Relaxed structures from a DFT study of these cases:
- Ti vacancy in TiSi (Pnma)
- Si vacancy in TiSi (Pnma)
- interstitial Ti in TiSi (Pnma)
- interstitial Si in TiSi (Pnma)
- Ti on Si's site in TiSi (Pnma)
- Si on Ti's site in TiSi (Pnma)

They can include metastable forms and reference structures, such as a clean host or a free molecule. Learned potentials proposed many of the starting structures, and made any amorphous part.

A periodic cell (Si96Ti97), relaxed in r2SCAN:
193
Lattice="0 -10.8938 9.9812 0 10.8938 9.9812 -13.0156 0 -9.9812" pbc="T T T"
Ti -10.973 -0.965 -6.825
Si -12.764 -2.788 -6.732
Si -12.789 0.891 -6.677
Si -9.494 0.92 -5.735
Ti -11.866 -2.724 -4.339
Si -10.044 -0.898 -4.27
Ti -11.86 0.917 -4.298
Ti -11.853 4.548 -4.346
Si -10.02 2.731 -4.24
Si -6.792 -0.901 -3.225
Ti -8.612 -2.713 -3.142
Ti -8.61 0.908 -3.131
Ti -10.909 -4.517 -1.859
Ti -10.906 -0.901 -1.853
Ti -4.402 -0.908 -1.869
Si -12.731 -2.72 -1.764
Si -6.213 -2.711 -1.787
Si -12.732 0.913 -1.761
Si -6.219 0.912 -1.776
Ti -10.907 2.727 -1.845
Si -12.732 4.542 -1.769
Ti -10.91 6.356 -1.847
Si -12.744 8.157 -1.788
Si -12.716 -6.362 -1.747
Si -9.422 -6.269 -0.792
Si -9.465 -2.704 -0.727
Si -9.472 0.913 -0.72
Si -2.983 0.9 -0.734
Si -9.474 4.539 -0.713
Ti -7.613 -4.497 -0.631
Ti -7.643 -0.898 -0.64
Ti -7.65 2.726 -0.634
Ti -11.859 -2.721 0.638
Ti -5.366 -2.706 0.632
Ti -11.867 0.911 0.64
Ti -5.365 0.914 0.639
Ti -11.872 4.542 0.644
Ti -5.354 4.535 0.645
Si -9.717 -7.917 0.73
Ti -11.806 -6.352 0.668
Si -10.02 -4.503 0.721
Si -10.041 -0.899 0.723
Si -3.559 -0.922 0.718
Si -10.047 2.725 0.728
Si -3.534 2.716 0.715
Si -10.047 6.35 0.729
Ti -11.904 8.126 0.65
Ti -11.11 -9.565 1.423
Si -6.732 -4.489 1.784
Si -6.785 -0.892 1.777
Si -6.791 2.725 1.776
Si -6.789 6.347 1.776
Ti -8.519 -6.193 1.905
Ti -2.181 -2.801 1.873
Ti -8.596 -2.701 1.857
Si -0.444 -1.03 1.878
Ti -8.615 0.913 1.861
Ti -2.14 0.889 1.855
Ti -8.616 4.539 1.86
Ti -8.609 8.158 1.857
Ti -10.896 -4.535 3.137
Ti -4.385 -4.531 3.148
Ti -10.904 -0.904 3.129
Ti -4.391 -0.902 3.143
Ti -10.912 2.718 3.139
Ti -4.388 2.719 3.132
Ti -10.916 6.34 3.137
Ti -4.401 6.347 3.13
Si -12.764 -6.33 3.224
Si -6.191 -6.333 3.236
Si -12.726 -2.724 3.206
Si -6.2 -2.696 3.231
Si -12.741 0.903 3.195
Si -6.217 0.915 3.222
Si -12.736 4.526 3.222
Si -6.22 4.534 3.219
Si -6.223 8.163 3.221
Ti -10.89 -8.023 3.252
Si -2.975 -6.355 4.277
Si -9.416 -6.302 4.308
Si -9.465 -2.716 4.267
Si -2.976 -2.73 4.293
Si -9.473 0.917 4.276
Si -2.963 0.905 4.278
Si -9.482 4.529 4.272
Si -2.968 4.54 4.261
Ti -7.656 6.348 4.349
Si -9.477 8.167 4.267
Ti -7.657 9.996 4.344
Ti -7.637 -8.162 4.357
Ti -1.158 -4.567 4.372
Ti -7.617 -4.503 4.368
Ti -7.647 -0.897 4.356
Ti -1.155 -0.936 4.388
Ti -7.654 2.725 4.356
Ti -1.156 2.736 4.366
Ti -5.361 -9.982 5.631
Ti -5.357 -6.348 5.649
Ti -11.865 -2.74 5.611
Ti -5.359 -2.718 5.649
Ti -11.885 0.894 5.581
Ti -5.36 0.906 5.633
Ti -11.865 4.55 5.635
Ti -5.362 4.537 5.626
Ti -5.365 8.17 5.624
Si -3.544 -8.167 5.707
Si -10.032 -4.522 5.731
Si -3.542 -4.54 5.729
Si -10.043 -0.906 5.698
Si -3.541 -0.906 5.726
Si -10.063 2.72 5.747
Si -3.539 2.725 5.711
Si -3.55 6.347 5.699
Si -10.043 6.357 5.713
Si -6.791 -8.165 6.77
Si -6.785 -4.532 6.783
Si -0.281 -4.543 6.779
Si -6.795 -0.904 6.772
Si -0.282 -0.907 6.781
Si -6.787 2.718 6.76
Si -0.285 2.732 6.773
Ti -8.592 4.543 6.813
Ti -2.113 4.542 6.844
Si -0.29 6.349 6.755
Si -6.79 6.364 6.757
Ti -2.135 8.145 6.837
Ti -2.11 -6.351 6.853
Ti -8.603 -6.34 6.868
Ti -8.61 -2.714 6.851
Ti -2.105 -2.727 6.857
Ti -8.629 0.906 6.878
Ti -2.106 0.91 6.853
Si -12.805 0.894 7.986
Ti -4.399 -8.168 8.121
Ti -4.395 -4.543 8.14
Ti -10.905 -0.947 8.074
Ti -4.397 -0.912 8.133
Ti -4.401 2.724 8.124
Ti -4.404 6.348 8.111
Si -6.216 -6.354 8.219
Si -6.221 -2.721 8.221
Si -6.213 0.9 8.21
Ti -10.917 2.697 8.213
Si -6.21 4.553 8.194
Ti -1.147 -8.205 9.308
Si -2.954 -6.366 9.261
Ti -1.141 -4.543 9.342
Si -9.472 -2.736 9.262
Si -2.965 -2.73 9.266
Ti -1.15 -0.908 9.341
Si -9.486 0.912 9.325
Si -2.972 0.908 9.259
Ti -7.584 2.745 9.318
Ti -1.15 2.727 9.341
Si -2.975 4.534 9.254
Ti -1.159 6.352 9.34
Si -3.01 8.14 9.258
Ti -1.234 9.918 9.293
Ti -7.65 -4.543 9.351
Ti -7.661 -0.906 9.352
Ti -12.268 0.321 10.224
Ti -5.353 -2.738 10.628
Ti -5.363 0.913 10.624
Ti -5.365 4.546 10.618
Si -3.526 -4.552 10.708
Si -10.044 -0.929 10.729
Si -3.54 -0.912 10.702
Si -3.546 2.722 10.698
Si -3.57 6.331 10.693
Si -0.246 -8.215 11.734
Si -0.278 -4.54 11.744
Si -0.285 -0.912 11.739
Si -0.289 2.722 11.746
Ti -2.086 -6.379 11.831
Ti -2.105 -2.729 11.834
Si -6.769 -0.926 11.754
Ti -2.112 0.907 11.828
Si -6.764 2.764 11.765
Ti -2.124 4.527 11.841
Si -0.314 6.323 11.762
Ti -8.509 0.92 11.862
Ti -4.398 -0.914 13.111
Ti -4.389 2.73 13.116
Si -6.202 0.914 13.196
Si -2.98 -2.731 14.239
Si -2.978 0.905 14.237
Ti -1.155 -4.527 14.326
Ti -1.167 -0.918 14.289
Ti -1.161 2.718 14.308
Si -3.549 -0.916 15.678
Si -0.323 -0.957 16.664
Si -0.298 2.757 16.699
Ti -2.131 0.903 16.789

A periodic cell (Si96Ti97), relaxed in r2SCAN:
193
Lattice="0 -10.8938 9.9812 0 10.8938 9.9812 -13.0156 0 -9.9812" pbc="T T T"
Si -12.745 -2.738 -6.758
Ti -10.936 -0.924 -6.816
Si -12.749 0.9 -6.754
Si -9.532 0.91 -5.578
Ti -11.881 4.543 -4.352
Ti -11.885 -2.735 -4.344
Ti -11.889 0.903 -4.328
Si -10.068 -0.93 -4.222
Si -10.068 2.745 -4.231
Si -6.8 -0.896 -3.22
Ti -8.614 -2.725 -3.123
Ti -8.628 0.91 -3.103
Ti -10.917 -4.515 -1.854
Ti -4.391 -0.894 -1.863
Ti -10.933 6.319 -1.866
Si -12.734 -6.35 -1.769
Si -12.737 -2.727 -1.77
Si -6.206 -2.697 -1.783
Ti -10.918 -0.91 -1.829
Si -12.735 0.907 -1.767
Si -6.221 0.911 -1.766
Ti -10.919 2.722 -1.835
Si -12.744 4.535 -1.779
Si -12.777 8.14 -1.785
Si -9.522 -6.313 -0.725
Ti -7.633 -4.52 -0.659
Si -9.474 -2.719 -0.713
Si -9.482 0.907 -0.704
Si -2.965 0.913 -0.723
Si -9.482 4.529 -0.719
Ti -7.652 -0.904 -0.633
Ti -7.656 2.723 -0.633
Ti -11.947 -10.005 0.645
Ti -11.853 -6.375 0.649
Ti -11.867 -2.726 0.64
Ti -5.357 -2.711 0.636
Ti -11.871 0.907 0.647
Ti -5.361 0.91 0.642
Ti -11.885 4.527 0.64
Ti -5.36 4.541 0.635
Ti -11.931 8.112 0.634
Si -10.006 -8.249 0.713
Si -10.044 -4.534 0.736
Si -10.046 -0.908 0.737
Si -3.537 -0.899 0.723
Si -10.05 2.722 0.736
Si -3.536 2.724 0.721
Si -10.074 6.322 0.735
Ti -8.606 -6.386 1.836
Si -6.794 -4.53 1.768
Si -6.792 -0.903 1.777
Si -0.306 -0.926 1.785
Si -6.791 2.723 1.771
Si -6.795 6.362 1.76
Ti -8.614 -2.722 1.86
Ti -2.114 -2.723 1.863
Ti -8.616 0.91 1.865
Ti -2.112 0.907 1.854
Ti -8.615 4.539 1.858
Ti -8.643 8.147 1.855
Ti -10.917 -8.194 3.144
Ti -10.905 -4.547 3.138
Ti -4.39 -4.528 3.128
Ti -10.903 -0.905 3.146
Ti -4.399 -0.907 3.136
Ti -10.901 2.722 3.148
Ti -4.399 2.728 3.128
Ti -10.914 6.35 3.147
Ti -4.402 6.365 3.121
Si -12.725 -6.361 3.217
Si -6.212 -6.327 3.246
Si -12.722 -2.725 3.213
Si -6.222 -2.722 3.216
Si -12.727 0.908 3.221
Si -6.219 0.909 3.222
Si -12.728 4.532 3.227
Si -6.223 4.547 3.198
Si -6.232 8.186 3.195
Si -9.475 -6.366 4.257
Si -2.968 -6.352 4.269
Si -9.477 -2.724 4.27
Si -2.967 -2.725 4.271
Si -9.467 0.911 4.283
Si -2.969 0.908 4.265
Ti -7.646 2.731 4.341
Si -9.469 4.543 4.273
Si -2.961 4.545 4.251
Ti -7.654 6.369 4.332
Si -9.486 8.17 4.28
Ti -7.666 9.996 4.347
Ti -7.658 -8.182 4.368
Ti -7.656 -4.536 4.352
Ti -1.148 -4.547 4.359
Ti -7.65 -0.909 4.354
Ti -1.15 -0.914 4.36
Ti -1.146 2.724 4.352
Ti -5.357 -9.985 5.643
Ti -5.357 -6.36 5.641
Ti -11.873 -2.729 5.627
Ti -5.358 -2.73 5.624
Ti -11.87 0.906 5.632
Ti -5.361 0.902 5.636
Ti -11.866 4.537 5.637
Ti -5.338 4.573 5.582
Ti -5.354 8.198 5.608
Si -3.538 -8.17 5.712
Si -10.05 -4.547 5.706
Si -3.538 -4.541 5.71
Si -10.033 -0.907 5.72
Si -3.537 -0.909 5.71
Si -10.023 2.727 5.726
Si -3.539 2.729 5.697
Si -10.045 6.356 5.719
Si -3.527 6.371 5.683
Si -6.742 2.763 6.726
Si -0.301 6.347 6.748
Si -6.77 6.405 6.721
Si -6.798 -8.173 6.771
Ti -2.111 -6.355 6.844
Si -6.79 -4.547 6.759
Si -0.29 -4.544 6.768
Ti -2.108 -2.725 6.841
Si -6.79 -0.924 6.765
Si -0.29 -0.913 6.773
Ti -2.105 0.909 6.836
Si -0.291 2.724 6.766
Ti -2.112 4.542 6.828
Ti -8.579 4.568 6.849
Ti -2.118 8.175 6.831
Ti -8.617 -6.352 6.852
Ti -8.621 -2.743 6.853
Ti -8.596 0.917 6.903
Ti -4.397 -8.169 8.125
Ti -4.389 -4.553 8.122
Ti -10.983 -1.017 8.087
Ti -4.367 -0.909 8.12
Ti -4.35 2.736 8.111
Ti -10.935 2.753 8.108
Si -6.066 4.667 8.118
Ti -4.336 6.429 8.099
Si -6.225 -6.358 8.211
Si -6.192 -2.744 8.195
Si -12.742 0.898 8.194
Si -6.206 0.917 8.2
Si -2.955 -2.739 9.249
Si -9.764 0.791 9.16
Ti -7.493 3.117 9.197
Si -2.949 4.564 9.246
Ti -1.136 -8.174 9.343
Si -2.961 -6.36 9.258
Ti -7.666 -4.539 9.335
Ti -1.139 -4.544 9.345
Si -9.553 -2.798 9.255
Ti -7.738 -1.069 9.305
Ti -1.129 -0.917 9.345
Si -2.922 0.912 9.252
Ti -1.128 2.734 9.345
Ti -1.144 6.348 9.345
Si -2.945 8.196 9.263
Ti -1.142 9.99 9.342
Ti -7.683 1.301 10.16
Ti -5.35 -2.724 10.619
Ti -5.173 0.922 10.646
Ti -5.315 4.611 10.61
Si -3.535 -4.545 10.697
Si -10.157 -1.001 10.684
Si -3.49 -0.936 10.691
Si -3.489 2.766 10.695
Si -3.518 6.382 10.696
Si -6.821 -0.871 11.701
Si -0.291 -8.171 11.761
Ti -2.101 -6.354 11.828
Si -0.27 -4.548 11.75
Ti -2.09 -2.74 11.827
Si -0.279 -0.909 11.758
Ti -2.104 0.909 11.829
Si -0.285 2.721 11.764
Si -6.697 2.776 11.825
Ti -2.102 4.551 11.842
Si -0.302 6.337 11.771
Ti -8.872 0.696 12.069
Ti -4.411 -0.898 13.094
Ti -4.391 2.728 13.114
Si -6.23 0.904 13.21
Si -2.965 -2.714 14.228
Si -2.97 0.909 14.242
Ti -1.142 -4.537 14.315
Ti -1.146 -0.907 14.319
Ti -1.148 2.722 14.331
Si -3.536 -0.9 15.681
Si -0.307 -0.914 16.731
Si -0.293 2.725 16.742
Ti -2.114 0.911 16.823

A periodic cell (Si96Ti97, net moment 0.9 μB), relaxed in r2SCAN:
193
Lattice="0 -10.8938 9.9812 0 10.8938 9.9812 -13.0156 0 -9.9812" pbc="T T T"
Si -10.589 0.908 -7.253
Si -12.843 -2.834 -6.755
Ti -10.959 -1.311 -6.827
Si -12.812 0.908 -6.762
Ti -8.864 0.908 -5.664
Ti -11.847 -2.756 -4.361
Ti -11.776 0.908 -4.411
Ti -11.847 4.572 -4.361
Si -9.96 -0.934 -4.32
Si -9.96 2.75 -4.32
Si -6.804 -0.928 -3.172
Ti -8.611 -2.784 -3.098
Ti -8.641 0.908 -3.049
Ti -10.884 -0.921 -1.865
Ti -10.884 2.737 -1.865
Si -12.741 -6.351 -1.774
Ti -10.916 -4.539 -1.842
Si -12.723 -2.717 -1.781
Si -6.209 -2.738 -1.755
Ti -4.401 -0.909 -1.842
Si -12.695 0.908 -1.79
Si -6.222 0.908 -1.761
Si -12.723 4.532 -1.781
Ti -10.916 6.354 -1.842
Si -12.741 8.167 -1.774
Si -9.478 -6.338 -0.726
Si -9.477 -2.724 -0.704
Si -9.485 0.908 -0.69
Si -2.962 0.908 -0.719
Si -9.477 4.54 -0.704
Ti -7.65 -4.537 -0.635
Ti -7.65 -0.915 -0.622
Ti -7.65 2.73 -0.622
Ti -11.92 -9.986 0.608
Ti -11.892 -6.319 0.641
Ti -11.877 -2.708 0.638
Ti -5.346 -2.71 0.643
Ti -11.877 0.908 0.64
Ti -5.352 0.908 0.647
Ti -11.877 4.524 0.638
Ti -5.346 4.526 0.643
Ti -11.892 8.135 0.641
Si -10.048 -8.134 0.713
Si -10.049 -4.521 0.733
Si -10.052 -0.905 0.733
Si -3.528 -0.905 0.722
Si -10.052 2.721 0.733
Si -3.528 2.721 0.722
Si -10.049 6.337 0.733
Si -6.774 -4.496 1.764
Si -0.312 -0.968 1.778
Si -6.784 -0.897 1.781
Si -6.784 2.713 1.781
Si -6.774 6.312 1.764
Ti -8.594 -6.303 1.865
Ti -8.611 -2.709 1.869
Ti -2.134 -2.747 1.85
Ti -8.614 0.908 1.866
Ti -2.081 0.908 1.852
Ti -8.611 4.525 1.869
Ti -8.594 8.118 1.865
Ti -10.93 -4.494 3.147
Ti -4.364 -4.501 3.127
Ti -10.918 -0.897 3.138
Ti -4.378 -0.899 3.138
Ti -10.918 2.713 3.138
Ti -4.378 2.714 3.138
Ti -10.93 6.31 3.147
Ti -4.364 6.317 3.127
Ti -10.959 -7.767 3.154
Si -6.141 -6.261 3.19
Si -12.843 -6.244 3.226
Si -12.751 -2.692 3.215
Si -6.194 -2.694 3.218
Si -12.746 0.908 3.218
Si -6.205 0.908 3.226
Si -12.751 4.508 3.215
Si -6.194 4.509 3.218
Si -6.141 8.076 3.19
Si -2.999 -6.369 4.271
Si -9.431 -6.221 4.315
Si -9.476 -2.689 4.274
Si -2.956 -2.721 4.279
Ti -1.136 -0.931 4.348
Si -9.476 0.908 4.27
Si -2.94 0.908 4.269
Ti -1.136 2.747 4.348
Si -9.476 4.505 4.274
Si -2.956 4.536 4.279
Si -9.431 8.036 4.315
Ti -7.528 -7.869 4.407
Ti -1.177 -4.599 4.359
Ti -7.618 -4.472 4.362
Ti -7.644 -0.897 4.359
Ti -7.644 2.713 4.359
Ti -7.618 6.288 4.362
Ti -7.528 9.685 4.407
Ti -5.43 -9.986 5.635
Ti -5.36 -6.331 5.645
Ti -11.884 -2.704 5.626
Ti -5.349 -2.708 5.636
Ti -11.883 0.908 5.627
Ti -5.347 0.908 5.637
Ti -11.884 4.52 5.626
Ti -5.349 4.524 5.636
Ti -5.36 8.147 5.645
Si -3.57 -8.178 5.722
Si -10.048 -4.478 5.743
Si -3.536 -4.532 5.715
Si -10.054 -0.895 5.721
Si -3.523 -0.901 5.715
Si -10.054 2.711 5.721
Si -3.523 2.717 5.715
Si -10.048 6.294 5.743
Si -3.536 6.347 5.715
Si -0.238 -0.901 6.74
Si -0.238 2.717 6.74
Si -6.804 -8.15 6.809
Ti -2.118 -6.36 6.844
Si -6.779 -4.517 6.776
Si -0.288 -4.544 6.76
Ti -2.094 -2.715 6.843
Si -6.783 -0.897 6.77
Ti -8.609 0.908 6.839
Ti -2.082 0.908 6.844
Si -6.783 2.712 6.77
Ti -2.094 4.531 6.843
Si -6.779 6.333 6.776
Si -0.288 6.36 6.76
Ti -2.118 8.175 6.844
Ti -8.611 -6.294 6.883
Ti -8.604 -2.699 6.853
Ti -8.604 4.514 6.853
Ti -4.401 -8.169 8.139
Ti -4.389 -4.527 8.127
Ti -10.923 -0.918 8.132
Ti -4.395 -0.903 8.125
Ti -10.923 2.734 8.132
Ti -4.395 2.718 8.125
Ti -4.389 6.343 8.127
Si -6.209 -6.341 8.226
Si -6.215 -2.716 8.211
Si -12.746 0.908 8.193
Si -6.223 0.908 8.227
Si -6.215 4.532 8.211
Si -9.494 0.908 9.218
Ti -1.15 -8.163 9.339
Si -2.968 -6.351 9.255
Ti -7.65 -4.542 9.347
Ti -1.153 -4.526 9.324
Si -9.478 -2.74 9.255
Si -2.961 -2.71 9.255
Ti -7.656 -0.92 9.35
Ti -1.14 -0.894 9.326
Si -2.973 0.908 9.26
Ti -7.656 2.736 9.35
Ti -1.14 2.71 9.326
Si -2.961 4.526 9.255
Ti -1.153 6.342 9.324
Si -2.968 8.167 9.255
Ti -1.15 9.978 9.339
Ti -5.35 -2.75 10.604
Ti -5.35 4.566 10.604
Si -3.534 -4.534 10.688
Si -10.048 -0.944 10.694
Si -3.556 -0.903 10.702
Ti -5.386 0.908 10.652
Si -3.556 2.719 10.702
Si -3.534 6.349 10.688
Ti -8.438 0.908 11.622
Si -0.32 -4.49 11.733
Si -0.303 -0.895 11.746
Si -0.303 2.711 11.746
Si -0.32 6.306 11.733
Si -0.312 -8.11 11.759
Ti -2.134 -6.331 11.831
Ti -2.129 -2.703 11.839
Si -6.746 -0.976 11.777
Ti -2.131 0.908 11.845
Si -6.746 2.792 11.777
Ti -2.129 4.519 11.839
Ti -4.425 -0.893 13.125
Ti -4.425 2.708 13.125
Si -6.341 0.908 13.26
Ti -1.177 -4.479 14.34
Si -2.999 -2.709 14.252
Ti -1.169 -0.895 14.333
Si -3 0.908 14.258
Ti -1.169 2.711 14.333
Si -3.57 -0.9 15.703
Si -0.301 -0.907 16.743
Si -0.301 2.723 16.743
Ti -2.122 0.908 16.832

A periodic cell (Si97Ti96), relaxed in r2SCAN:
193
Lattice="0 -10.8938 9.9812 0 10.8938 9.9812 -13.0156 0 -9.9812" pbc="T T T"
Si -12.741 -2.729 -6.76
Ti -10.93 -0.915 -6.82
Si -12.739 0.908 -6.758
Si -9.53 0.908 -5.596
Ti -11.881 -2.733 -4.35
Ti -11.881 4.549 -4.35
Ti -11.881 0.908 -4.335
Si -10.065 -0.929 -4.232
Si -10.065 2.745 -4.232
Si -6.803 -0.903 -3.225
Ti -8.616 -2.727 -3.127
Ti -8.63 0.908 -3.111
Ti -10.926 -4.503 -1.861
Ti -4.396 -0.9 -1.865
Ti -10.926 6.319 -1.861
Si -12.731 -6.355 -1.78
Si -12.737 -2.727 -1.779
Si -6.219 -2.71 -1.778
Ti -10.915 -0.907 -1.837
Si -12.729 0.908 -1.772
Si -6.223 0.908 -1.774
Ti -10.915 2.722 -1.837
Si -12.737 4.542 -1.779
Si -12.731 8.17 -1.78
Si -9.566 -6.275 -0.723
Si -9.478 -2.712 -0.716
Si -9.48 0.908 -0.707
Si -2.964 0.908 -0.727
Si -9.478 4.527 -0.716
Ti -7.658 -4.531 -0.647
Ti -7.653 -0.906 -0.637
Ti -7.653 2.721 -0.637
Ti -11.876 -9.986 0.636
Ti -11.903 -6.327 0.644
Ti -11.879 -2.715 0.639
Ti -5.36 -2.721 0.634
Ti -11.87 0.908 0.645
Ti -5.362 0.908 0.637
Ti -11.879 4.531 0.639
Ti -5.36 4.536 0.634
Ti -11.903 8.143 0.644
Si -10.112 -8.115 0.721
Si -10.07 -4.507 0.742
Si -10.047 -0.905 0.736
Si -3.539 -0.904 0.718
Si -10.047 2.721 0.736
Si -3.539 2.72 0.718
Si -10.07 6.323 0.742
Si -6.791 -4.539 1.767
Si -6.79 -0.906 1.773
Si -0.289 -0.908 1.777
Si -6.79 2.722 1.773
Si -6.791 6.355 1.767
Ti -8.637 -6.34 1.853
Ti -8.613 -2.721 1.86
Ti -2.108 -2.72 1.853
Ti -8.613 0.908 1.863
Ti -2.113 0.908 1.854
Ti -8.613 4.537 1.86
Ti -8.637 8.155 1.853
Ti -10.915 -4.535 3.149
Ti -4.395 -4.536 3.125
Ti -10.9 -0.906 3.148
Ti -4.397 -0.908 3.131
Ti -10.9 2.721 3.148
Ti -4.397 2.724 3.131
Ti -10.915 6.351 3.149
Ti -4.395 6.352 3.125
Ti -10.93 -8.163 3.161
Si -12.741 -6.349 3.221
Si -6.222 -6.346 3.22
Si -12.726 -2.719 3.224
Si -6.22 -2.725 3.209
Si -12.722 0.908 3.223
Si -6.218 0.908 3.217
Si -12.726 4.535 3.224
Si -6.22 4.541 3.209
Si -6.222 8.162 3.22
Ti -7.674 -8.184 4.334
Si -9.482 -6.353 4.273
Si -2.971 -6.36 4.258
Ti -7.655 -4.54 4.346
Ti -1.148 -4.546 4.349
Si -9.47 -2.723 4.274
Si -2.966 -2.726 4.262
Si -9.462 0.908 4.28
Si -2.969 0.908 4.263
Si -9.47 4.539 4.274
Si -2.966 4.542 4.262
Ti -7.655 6.356 4.346
Si -9.482 8.169 4.273
Ti -7.674 9.999 4.334
Ti -7.642 -0.911 4.355
Ti -1.15 -0.908 4.353
Ti -7.642 2.727 4.355
Ti -1.15 2.724 4.353
Ti -5.365 -9.986 5.63
Ti -5.359 -6.365 5.626
Ti -11.865 -2.72 5.635
Ti -5.352 -2.733 5.613
Ti -11.858 0.908 5.635
Ti -5.362 0.908 5.627
Ti -11.865 4.536 5.635
Ti -5.352 4.549 5.613
Ti -5.359 8.181 5.626
Si -3.541 -8.175 5.701
Si -10.048 -4.54 5.716
Si -3.536 -4.547 5.7
Si -10.028 -0.909 5.723
Si -3.538 -0.909 5.707
Si -10.028 2.725 5.723
Si -3.538 2.725 5.707
Si -10.048 6.356 5.716
Si -3.536 6.363 5.7
Si -6.783 -4.559 6.749
Si -6.783 6.374 6.749
Si -6.803 -8.175 6.756
Ti -2.109 -6.363 6.838
Si -0.291 -4.546 6.76
Ti -2.104 -2.729 6.831
Si -6.779 -0.932 6.767
Si -0.285 -0.912 6.765
Ti -2.095 0.908 6.826
Si -6.779 2.748 6.767
Si -0.285 2.728 6.765
Ti -2.104 4.544 6.831
Si -0.291 6.362 6.76
Ti -2.109 8.179 6.838
Ti -8.616 -6.351 6.854
Ti -8.606 -2.745 6.859
Ti -8.593 0.908 6.861
Ti -8.606 4.561 6.859
Ti -4.396 -8.178 8.117
Ti -4.373 -4.574 8.112
Ti -10.905 -0.918 8.128
Ti -4.357 -0.905 8.127
Ti -10.905 2.734 8.128
Ti -4.357 2.721 8.127
Ti -4.373 6.39 8.112
Si -6.219 -6.368 8.204
Si -6.148 -2.781 8.177
Si -12.721 0.908 8.205
Si -6.196 0.908 8.192
Si -6.148 4.597 8.177
Si -2.946 -2.75 9.24
Si -2.882 0.908 9.244
Si -2.946 4.566 9.24
Ti -1.139 -8.174 9.339
Si -2.957 -6.37 9.256
Ti -7.658 -4.547 9.334
Ti -1.137 -4.549 9.341
Si -9.566 -2.803 9.258
Ti -7.707 -1.199 9.283
Ti -1.112 -0.925 9.342
Si -9.517 0.908 9.26
Ti -1.112 2.741 9.342
Ti -7.707 3.015 9.283
Ti -1.137 6.364 9.341
Si -2.957 8.185 9.256
Ti -1.139 9.99 9.339
Si -7.368 0.908 10.246
Ti -5.339 -2.736 10.617
Ti -5.076 0.908 10.62
Ti -5.339 4.551 10.617
Si -3.53 -4.553 10.695
Si -10.112 -0.963 10.702
Si -3.455 -0.957 10.684
Si -3.455 2.772 10.684
Si -3.53 6.368 10.695
Si -0.289 -8.17 11.759
Ti -2.108 -6.358 11.834
Si -0.289 -4.533 11.763
Ti -2.094 -2.745 11.836
Si -6.802 -0.912 11.758
Si -0.279 -0.909 11.764
Ti -2.091 0.908 11.833
Si -6.802 2.728 11.758
Si -0.279 2.724 11.764
Ti -2.094 4.56 11.836
Si -0.289 6.349 11.763
Ti -8.885 0.908 12.01
Ti -4.404 -0.904 13.081
Ti -4.404 2.719 13.081
Si -6.228 0.908 13.208
Si -2.971 -2.718 14.239
Si -2.972 0.908 14.238
Ti -1.148 -4.532 14.33
Ti -1.145 -0.904 14.329
Ti -1.145 2.72 14.329
Si -3.541 -0.903 15.682
Si -0.283 -0.904 16.742
Si -0.283 2.72 16.742
Ti -2.108 0.908 16.82
